Relaxed point defects in BaP10 (Cmc21)

Each is one defect in a periodic cell, named by the atoms that it adds and removes. Nearby atoms may have rearranged, and its site needn't be the most stable one. Unless it was free, the lattice is the bulk crystal's, which may come from another functional.

Si in place of one P atom (Ba6P59Si, charge +1), loosely relaxed in r2SCAN:
66
Lattice="-9.7273 -6.432 0 9.7273 -6.432 0 0 0 12.1192" pbc="T T T"
Ba -3.468 -3.909 0.019
Ba 3.467 -3.91 0.014
P -0.002 -2.469 0.921
P -3.122 -8.747 1.02
P 3.118 -8.748 1.019
Si 0.001 -6.985 2.101
P -8.106 -6.224 2.305
P -4.924 -6.152 2.327
P 4.927 -6.155 2.329
P 8.107 -6.227 2.306
P -1.873 -5.71 2.251
P 1.879 -5.714 2.252
P -6.478 -7.674 2.721
P 6.478 -7.677 2.722
P 0.002 -1.234 2.723
P 3.193 -7.451 2.758
P -3.189 -7.448 2.756
P -0.004 -8.169 4.026
P -1.662 -11.337 4.11
P 1.671 -11.327 4.106
P -4.894 -4.872 4.176
P 4.908 -4.869 4.176
P -1.553 -4.875 4.259
P 1.565 -4.882 4.26
P -6.482 -7.905 4.861
P 6.481 -7.91 4.862
P 0.003 -6.307 5.033
P -6.491 -5.814 5.344
P 6.502 -5.819 5.348
P 0.008 -12.031 5.387
P -3.24 -5.617 5.477
P 3.254 -5.62 5.475
Ba -3.249 -8.883 6.036
Ba 3.269 -8.888 6.046
Ba 0.007 -2.442 6.007
P 0.007 -10.459 6.915
P -3.167 -4.073 7.038
P 3.182 -4.075 7.037
P -8.1 -6.713 8.343
P 8.109 -6.713 8.344
P -4.841 -6.715 8.394
P 4.853 -6.716 8.395
P -1.615 -6.787 8.512
P 1.624 -6.792 8.511
P 0.004 -11.674 8.733
P -6.48 -5.253 8.76
P 0.007 -5.311 8.807
P 3.238 -5.284 8.848
P 6.491 -5.253 8.76
P -3.23 -5.28 8.851
P -1.661 -1.623 10.143
P 1.66 -1.618 10.144
P -4.866 -8.006 10.217
P 4.866 -8.002 10.219
P -1.58 -7.97 10.42
P 1.58 -7.98 10.417
P -6.518 -5.023 10.902
P 6.53 -5.024 10.903
P 0.013 -4.853 10.923
P -6.507 -7.112 11.379
P 6.508 -7.113 11.38
P -0.001 -0.952 11.46
P -3.28 -7.221 11.578
P 3.276 -7.223 11.578
P 0.004 -6.884 11.577
Ba 0.001 -10.606 12.024

Si in place of one P atom (Ba6P59Si, charge +3), loosely relaxed in r2SCAN:
66
Lattice="-9.7273 -6.432 0 9.7273 -6.432 0 0 0 12.1192" pbc="T T T"
P 0.007 -2.459 0.916
P -2.956 -8.695 1.018
P 2.955 -8.702 1.014
Si -0.001 -6.726 1.822
P -8.101 -6.26 2.311
P 8.103 -6.266 2.311
P -1.894 -5.554 2.284
P 1.9 -5.568 2.288
P -4.892 -6.234 2.359
P 4.893 -6.25 2.354
P 6.472 -7.75 2.714
P -6.469 -7.741 2.707
P -3.069 -7.408 2.745
P 3.075 -7.424 2.748
P 0.003 -1.268 2.746
P -0.021 -8.243 3.502
P -1.674 -11.386 4.127
P 1.684 -11.379 4.128
P -4.911 -4.957 4.192
P 4.917 -4.962 4.185
P -1.485 -5.032 4.377
P 1.492 -5.046 4.379
P -6.491 -8.039 4.836
P 6.49 -8.043 4.844
P -0.003 -6.644 4.97
P 6.509 -5.951 5.336
P -6.502 -5.949 5.34
P 0.005 -12.07 5.399
P -3.253 -5.695 5.497
P 3.264 -5.7 5.497
Ba 0.006 -2.461 6.073
Ba -3.372 -9.029 6.194
Ba 3.376 -9.034 6.209
P 0.005 -10.454 6.884
P -3.123 -4.127 7.035
P 3.138 -4.127 7.031
P -8.109 -6.667 8.362
P -4.84 -6.704 8.408
P 4.855 -6.7 8.413
P 8.12 -6.665 8.364
P -1.628 -6.799 8.531
P 1.641 -6.796 8.526
P 0.006 -11.609 8.74
P 0.007 -5.314 8.73
P -6.465 -5.218 8.736
P 6.48 -5.213 8.738
P -3.225 -5.284 8.869
P 3.238 -5.282 8.867
P -1.672 -1.539 10.182
P 1.674 -1.533 10.182
P -4.881 -7.935 10.263
P 4.883 -7.928 10.267
P -1.567 -7.928 10.469
P 1.568 -7.926 10.465
P 0.019 -4.7 10.814
P -6.486 -4.896 10.868
P 6.501 -4.895 10.87
P -6.503 -6.967 11.402
P 6.508 -6.966 11.405
P 0 -6.712 11.516
P 0.001 -0.899 11.491
P -3.272 -7.16 11.599
P 3.27 -7.158 11.601
Ba 0.002 -10.577 12.053
Ba -3.415 -3.853 12.088
Ba 3.422 -3.852 12.092

Si in place of one P atom (Ba6P59Si, atomic moments summing to 0.5 μB), relaxed in r2SCAN:
66
Lattice="-9.7273 -6.432 0 9.7273 -6.432 0 0 0 12.1192" pbc="T T T"
Ba -3.298 -3.996 0.011
Ba 3.302 -3.996 0.009
P 0 -2.421 0.931
P -3.206 -8.796 0.965
P 3.203 -8.797 0.964
P -8.113 -6.161 2.312
P 8.116 -6.163 2.313
P -4.908 -6.143 2.315
P 4.911 -6.144 2.314
P -1.74 -5.971 2.271
P 1.745 -5.971 2.273
Si 0.002 -7.434 2.528
P -6.497 -7.622 2.719
P 6.499 -7.623 2.72
P -3.241 -7.524 2.734
P 3.246 -7.526 2.735
P 0.002 -1.181 2.728
P -1.638 -11.28 4.126
P 1.65 -11.274 4.124
P -4.896 -4.832 4.137
P 4.908 -4.826 4.135
P -1.587 -4.822 4.168
P 1.599 -4.828 4.171
P -0.002 -7.961 4.713
P -6.491 -7.845 4.861
P 6.491 -7.845 4.862
P 0.004 -5.917 5.266
P -6.486 -5.753 5.333
P 6.495 -5.754 5.333
P 0.007 -12.005 5.42
P -3.24 -5.562 5.432
P 3.255 -5.562 5.433
Ba -3.212 -8.833 6.025
Ba 3.221 -8.832 6.025
Ba 0.004 -2.434 6.018
P 0.008 -10.467 6.984
P -3.226 -4.034 7.007
P 3.242 -4.034 7.008
P -8.101 -6.732 8.368
P -4.852 -6.727 8.377
P -1.623 -6.747 8.391
P 1.632 -6.749 8.39
P 4.862 -6.727 8.378
P 8.109 -6.731 8.367
P 0.006 -5.285 8.742
P 0.004 -11.708 8.78
P -6.48 -5.266 8.767
P -3.235 -5.273 8.802
P 3.243 -5.275 8.801
P 6.49 -5.266 8.767
P -4.88 -8.036 10.197
P -1.586 -8.015 10.241
P 1.587 -8.022 10.24
P 4.881 -8.032 10.198
P -1.652 -1.62 10.179
P 1.652 -1.615 10.181
P -6.489 -5.037 10.909
P 0.007 -4.982 10.881
P 6.502 -5.038 10.91
P -6.487 -7.127 11.389
P 0.003 -7.051 11.426
P 6.49 -7.128 11.389
P -3.248 -7.279 11.503
P 3.246 -7.279 11.503
P -0.001 -0.895 11.477
Ba 0.002 -10.499 12.066

Si in place of one P atom (Ba6P59Si, charge +2, atomic moments summing to 0.5 μB), loosely relaxed in r2SCAN:
66
Lattice="-9.7273 -6.432 0 9.7273 -6.432 0 0 0 12.1192" pbc="T T T"
Ba -3.459 -3.883 0.003
Ba 3.465 -3.881 0.005
P 0.004 -2.455 0.913
P -3.044 -8.721 1.012
P 3.038 -8.723 1.012
Si 0.001 -6.812 1.876
P -8.101 -6.228 2.301
P -4.907 -6.183 2.339
P 4.909 -6.194 2.338
P 8.103 -6.234 2.303
P -1.891 -5.619 2.255
P 1.897 -5.623 2.261
P -6.474 -7.694 2.715
P 6.475 -7.701 2.721
P -3.127 -7.423 2.74
P 3.13 -7.43 2.744
P 0.003 -1.238 2.723
P -0.009 -8.219 3.66
P -1.671 -11.344 4.11
P 1.679 -11.336 4.108
P -4.9 -4.911 4.183
P 4.91 -4.912 4.179
P -1.514 -4.976 4.326
P 1.522 -4.984 4.331
P -6.494 -7.959 4.85
P 6.493 -7.963 4.857
P 0 -6.513 4.992
P -6.502 -5.868 5.34
P 6.51 -5.871 5.341
P 0.006 -12.038 5.381
P -3.255 -5.667 5.489
P 3.267 -5.669 5.49
Ba 0.006 -2.436 6.027
Ba -3.37 -8.979 6.18
Ba 3.382 -8.983 6.189
P 0.005 -10.449 6.891
P -3.151 -4.1 7.031
P 3.167 -4.1 7.03
P -8.103 -6.682 8.344
P 8.113 -6.684 8.344
P -4.846 -6.695 8.4
P 4.858 -6.696 8.403
P -1.627 -6.787 8.532
P 1.64 -6.788 8.528
P 0.004 -11.635 8.729
P 0.008 -5.311 8.768
P -6.478 -5.225 8.755
P 6.491 -5.225 8.755
P -3.229 -5.271 8.862
P 3.241 -5.271 8.86
P -1.663 -1.581 10.149
P 1.664 -1.576 10.149
P -4.872 -7.962 10.231
P 4.875 -7.958 10.236
P -1.576 -7.954 10.447
P 1.579 -7.958 10.443
P -6.509 -4.965 10.893
P 6.523 -4.964 10.894
P 0.015 -4.756 10.865
P -6.511 -7.049 11.388
P 6.515 -7.047 11.39
P 0.003 -6.782 11.53
P 0 -0.924 11.465
P -3.279 -7.185 11.584
P 3.277 -7.184 11.586
Ba -0.001 -10.593 12.029

Si in place of one P atom (Ba16P159Si, charge -1), relaxed in r2SCAN:
176
Lattice="0 12.864 12.1192 0 12.864 -12.1192 -12.9697 0 12.1192" pbc="T T T"
P -1.62 13.158 -9.795
P 0 11.701 -9.384
P -1.658 14.468 -7.977
P -3.248 11.448 -7.269
P -3.245 13.534 -6.778
P -0.002 13.744 -6.683
Ba -0.001 10.469 -6.056
P -3.241 8.854 -5.127
P 0 15.277 -5.112
P -1.625 6.154 -3.762
P -1.625 19.02 -3.765
P -8.106 12.581 -3.746
P -4.867 12.58 -3.747
P -1.621 12.572 -3.744
P 0 7.613 -3.363
P -3.241 14.038 -3.351
P 0 20.48 -3.372
P -3.242 7.61 -3.335
P -6.486 14.036 -3.33
P 0 14.024 -3.326
P -1.594 4.833 -1.947
P -8.14 11.272 -1.927
P -4.838 11.263 -1.931
P -1.653 11.259 -1.927
P -4.892 17.703 -1.945
P -1.59 17.707 -1.945
P -6.487 7.85 -1.221
P -0.001 7.845 -1.223
P -9.723 14.292 -1.209
P -3.243 14.275 -1.211
P -0.002 20.719 -1.229
P -0.001 5.757 -0.747
P -9.728 12.207 -0.725
P -3.246 12.187 -0.728
P -0.001 18.633 -0.741
P -3.248 5.562 -0.647
P -6.486 11.997 -0.633
P 0 11.992 -0.634
P -3.242 18.429 -0.645
P 0 24.886 -0.621
Ba -3.227 8.839 0.038
Ba -6.489 15.278 0.002
Ba 0.001 15.272 -0.01
Ba -3.239 21.71 -0.012
P -3.283 4.034 0.925
P -6.487 10.465 0.939
P -0.002 10.462 0.938
P -9.69 16.898 0.925
P -3.237 16.897 0.928
P -0.002 23.336 0.936
P -8.121 6.727 2.308
P -4.891 6.718 2.296
P -1.65 6.736 2.264
P -11.349 13.157 2.324
P -8.106 13.163 2.318
P -4.866 13.162 2.313
P -1.619 13.161 2.309
P -8.077 19.582 2.296
P -4.847 19.592 2.308
P -1.619 19.593 2.305
Si 0.001 5.142 2.611
P -6.504 5.265 2.706
P -3.255 5.294 2.708
P -9.725 11.696 2.712
P -6.485 11.706 2.73
P -3.242 11.7 2.707
P 0 11.705 2.728
P -6.464 18.13 2.706
P -3.232 18.136 2.722
P 0.001 18.134 2.7
P -9.715 18.158 2.708
P -3.244 24.559 2.713
P -4.831 1.607 4.14
P -11.381 8.046 4.122
P -8.08 8.046 4.123
P -4.904 8.043 4.109
P -1.582 8.043 4.082
P -11.315 14.466 4.143
P -8.141 14.473 4.139
P -4.835 14.475 4.13
P -1.649 14.472 4.129
P -8.067 20.906 4.109
P -4.891 20.911 4.123
P -1.59 20.908 4.123
P -6.501 5.027 4.847
P -3.241 11.458 4.845
P -6.468 17.891 4.847
P -9.717 11.448 4.85
P -12.968 17.878 4.857
P -6.485 7.116 5.322
P 0 7.101 5.298
P -9.726 13.534 5.341
P -3.243 13.545 5.329
P -6.485 19.98 5.321
P 0 19.981 5.324
P -6.489 0.884 5.43
P -9.729 7.321 5.421
P -3.229 7.337 5.391
P -6.484 13.748 5.431
P -0.002 13.735 5.426
P -9.743 20.201 5.391
P -3.243 20.184 5.421
Ba -3.175 4.064 6.005
Ba -9.8 16.928 6.005
Ba -9.727 4.034 6.062
Ba -0.002 10.441 6.053
Ba -6.478 10.469 6.06
Ba -3.245 16.898 6.063
Ba -6.494 23.332 6.06
P -6.486 2.416 7
P -9.727 8.854 6.993
P -3.241 8.857 6.98
P -6.484 15.28 7
P 0 15.272 6.992
P -9.728 21.721 6.98
P -11.345 6.154 8.358
P -8.107 6.156 8.36
P -4.859 6.152 8.355
P -11.349 12.572 8.375
P -8.103 12.58 8.373
P -4.864 12.582 8.373
P -1.617 12.586 8.376
P -11.345 19.02 8.355
P -8.11 19.017 8.354
P -4.863 19.02 8.361
P -9.728 1.181 8.772
P -9.727 7.609 8.783
P -6.481 7.615 8.758
P -3.244 7.614 8.771
P -9.729 14.038 8.769
P -6.484 14.037 8.79
P -3.243 14.045 8.772
P 0 14.045 8.795
P -9.725 20.478 8.771
P -6.488 20.479 8.758
P -11.376 4.834 10.173
P -8.074 4.835 10.171
P -11.318 11.258 10.192
P -8.132 11.264 10.189
P -4.83 11.271 10.191
P -1.645 11.282 10.2
P -11.38 17.708 10.175
P -8.078 17.702 10.173
P -4.896 17.7 10.173
P -11.325 24.145 10.199
P -6.485 7.849 10.898
P -9.728 14.275 10.908
P -3.251 14.292 10.91
P -6.484 5.761 11.377
P -9.726 12.187 11.391
P -3.244 12.207 11.394
P -6.488 18.626 11.377
P -9.721 5.561 11.471
P -6.484 11.997 11.486
P -9.728 18.429 11.474
Ba -6.479 15.278 12.121
Ba -9.729 21.711 12.107
Ba -12.968 2.474 12.216
Ba -9.74 8.839 12.156
P -9.736 16.897 13.047
P -6.485 10.465 13.058
P -11.32 6.737 14.382
P -11.351 13.161 14.429
P -8.103 13.163 14.431
P -4.863 13.163 14.438
P -11.35 19.594 14.424
P -9.726 11.7 14.826
P -6.484 11.707 14.849
P -9.737 18.137 14.842
P -11.389 8.045 16.201
P -11.323 14.47 16.249
P -8.137 14.476 16.248
P -9.726 11.458 16.965
P -12.968 17.893 16.959
P -9.728 13.545 17.448
P -11.354 12.586 20.494
